Relaxed crystal structures

LiInTiO4 (Imma), relaxed in r2SCAN:
{"group": "Imma", "cell": {"a": 5.95, "b": 6.333, "c": 8.805}, "sites": [["Li", "4e", 0, 0.25, 0.3895], ["In", "4a", 0, 0, 0], ["Ti", "4d", 0.25, 0.25, 0.75], ["O", "8h", 0, 0.9585, 0.2495], ["O", "8i", 0.24, 0.25, 0.9744]]}

LiTiReO6 (P312), relaxed in r2SCAN:
{"group": "P312", "cell": {"a": 5.031, "c": 4.609}, "sites": [["Li", "1a", 0, 0, 0], ["Ti", "1d", "1/3", "2/3", 0.5], ["Re", "1f", "2/3", "1/3", 0.5], ["O", "6l", 0.3708, 0.0115, 0.2744]]}

LiScTiO4 (Ima2), relaxed in r2SCAN:
{"group": "Ima2", "cell": {"a": 6.207, "b": 8.579, "c": 5.951}, "sites": [["Li", "4b", 0.25, 0.3871, 0.003], ["Sc", "4a", 0, 0, -0.0036], ["Ti", "4b", 0.25, 0.7563, 0.2724], ["O", "8c", 0.9648, 0.2449, -0.0006], ["O", "4b", 0.25, 0.979, 0.2335], ["O", "4b", 0.25, 0.9742, 0.7678]]}

LiHfTiO4 (Imma), relaxed in r2SCAN:
{"group": "Imma", "cell": {"a": 6.06, "b": 6.315, "c": 8.676}, "sites": [["Li", "4e", 0, 0.25, 0.6234], ["Hf", "4a", 0, 0, 0], ["Ti", "4c", 0.25, 0.25, 0.25], ["O", "8h", 0, 0.0347, 0.2395], ["O", "8i", 0.2257, 0.25, 0.0067]]}

LiHfTiO4 (Imma), no spin, relaxed in r2SCAN:
{"group": "Imma", "cell": {"a": 5.904, "b": 6.343, "c": 8.689}, "sites": [["Li", "4e", 0, 0.25, 0.6264], ["Hf", "4a", 0, 0, 0], ["Ti", "4c", 0.25, 0.25, 0.25], ["O", "8h", 0, 0.0291, 0.2381], ["O", "8i", 0.2319, 0.25, 0.0141]]}

LiScTiO4 (Pmc21), relaxed in r2SCAN:
{"group": "Pmc2_1", "cell": {"a": 3.024, "b": 5.023, "c": 9.956}, "sites": [["Li", "2a", 0, 0.6777, 0.47], ["Sc", "2a", 0, 0.7427, 0.1482], ["Ti", "2b", 0.5, 0.7743, 0.867], ["O", "2a", 0, 0.451, 0.3016], ["O", "2a", 0, 0.9514, 0.961], ["O", "2b", 0.5, 0.0311, 0.7323], ["O", "2b", 0.5, 0.5476, 0.0388]]}
